Relaxed structures from a DFT study of Hf on Ge's site in GeO2 (P3121)

They can include metastable forms and reference structures, such as a clean host or a free molecule. Learned potentials proposed many of the starting structures, and made any amorphous part.

A periodic cell (Ge41HfO84), relaxed in HSEsol:
126
Lattice="-2.4967 4.3243 -11.2902 12.4833 -4.3243 0 -9.9866 -8.6487 0" pbc="T T T"
Ge -3.655 -6.226 -11.277
Ge -1.123 -1.966 -11.264
Hf -3.554 2.475 -11.288
O -9.179 -4.773 -10.786
O 0.758 -4.786 -10.751
O -4.276 -4.686 -10.792
O -6.768 -0.424 -10.792
O 3.254 -0.422 -10.782
O -1.748 -0.453 -10.715
O 8.209 -0.185 -10.638
O 1.239 -7.418 -9.955
O -3.865 -7.219 -9.862
O -6.261 -2.997 -9.909
O -1.228 -3.037 -9.904
O 3.732 -3.015 -9.933
O 1.253 1.289 -9.95
O -3.697 1.231 -9.826
Ge -10.199 -4.372 -9.441
Ge -5.252 -4.31 -9.404
Ge -0.216 -4.337 -9.39
Ge 4.752 -4.313 -9.417
Ge 2.272 -0.003 -9.416
Ge -2.716 -0.077 -9.317
Ge 7.164 0.159 -9.317
O -6.281 -5.603 -8.891
O -1.246 -5.621 -8.86
O 3.728 -5.605 -8.888
O 1.261 -1.306 -8.898
O 6.227 -1.24 -8.893
O -1.241 2.97 -8.937
O -3.722 -1.392 -8.837
O -9.25 -3.908 -8.066
O 5.77 -3.869 -8.085
O 3.253 0.438 -8.055
O -4.258 -3.957 -8.023
O 0.777 -3.903 -8.035
O -1.699 0.368 -7.98
O -1.873 -8.138 -7.91
Ge 3.853 -6.701 -7.55
Ge 6.384 -2.34 -7.558
Ge -6.126 -6.676 -7.536
Ge -1.151 -6.636 -7.457
Ge -3.628 -2.446 -7.467
Ge 1.382 -2.363 -7.528
Ge -1.12 1.936 -7.536
O -4.495 -6.919 -7.007
O 0.483 -6.916 -6.974
O -6.992 -2.598 -7.043
O 3.016 -2.587 -7.007
O 8.015 -2.569 -7.025
O 0.522 1.752 -7.031
O -1.996 -2.659 -6.94
O 0.516 -10.356 -6.192
O 3.007 -6.081 -6.168
O -6.983 -6.036 -6.167
O 0.504 -1.703 -6.188
O 5.537 -1.735 -6.172
O -2.013 -5.955 -6.116
O -4.508 -1.784 -6.128
Ge -8.616 -6.277 -5.652
Ge 6.324 -6.303 -5.653
Ge 3.902 -1.944 -5.661
Ge 8.871 -1.935 -5.656
Ge -3.649 -6.264 -5.64
Ge 1.379 -6.287 -5.628
Ge -1.109 -1.962 -5.621
O 3.338 -0.382 -5.172
O -1.716 -9.055 -5.114
O 3.239 -9.085 -5.111
O -4.317 -4.751 -5.138
O 5.727 -4.764 -5.143
O 0.781 -4.749 -5.115
O -1.737 -0.436 -5.096
O -8.733 -7.376 -4.314
O 1.245 -7.352 -4.266
O -3.744 -7.338 -4.281
O -6.35 -3.058 -4.307
O 3.771 -3.003 -4.292
O 8.75 -3.006 -4.296
O -1.189 -3.007 -4.242
Ge 2.252 -8.66 -3.75
Ge -2.72 -8.632 -3.764
Ge -5.327 -4.351 -3.788
Ge 4.773 -4.312 -3.766
Ge 9.727 -4.328 -3.761
Ge 2.317 0.002 -3.825
Ge -0.181 -4.315 -3.736
O 1.381 -1.382 -3.386
O -6.305 -5.674 -3.26
O 8.657 -5.604 -3.293
O 1.23 -9.959 -3.237
O -1.213 -5.598 -3.212
O 3.733 -5.59 -3.233
O 6.253 -1.286 -3.247
O -6.745 -8.249 -2.41
O -1.743 -8.202 -2.397
O 3.236 -8.214 -2.394
O -4.355 -3.909 -2.428
O 0.841 -3.902 -2.394
O 5.8 -3.898 -2.43
O 10.69 -3.906 -2.367
Ge -3.702 -2.383 -1.956
Ge 1.564 -2.379 -1.98
Ge 1.32 -11.011 -1.859
Ge -6.138 -6.718 -1.882
Ge -1.125 -6.679 -1.86
Ge 3.85 -6.678 -1.886
Ge 6.397 -2.365 -1.896
O -2.078 -2.586 -1.454
O 2.956 -11.264 -1.354
O -4.502 -6.929 -1.363
O 5.482 -6.92 -1.372
O 3.189 -2.638 -1.443
O 8.032 -2.58 -1.372
O 0.5 -6.932 -1.328
O 0.743 -1.65 -0.657
O 7.975 -6.058 -0.556
O -4.407 -10.383 -0.499
O 0.482 -10.335 -0.498
O -7.007 -6.085 -0.523
O -2.01 -6.034 -0.515
O 2.998 -6.048 -0.513
Ge 3.844 -10.642 -0.001
Ge -3.642 -6.279 -0.002
Ge 6.352 -6.281 -0.014
Ge 3.935 -1.974 -0.019
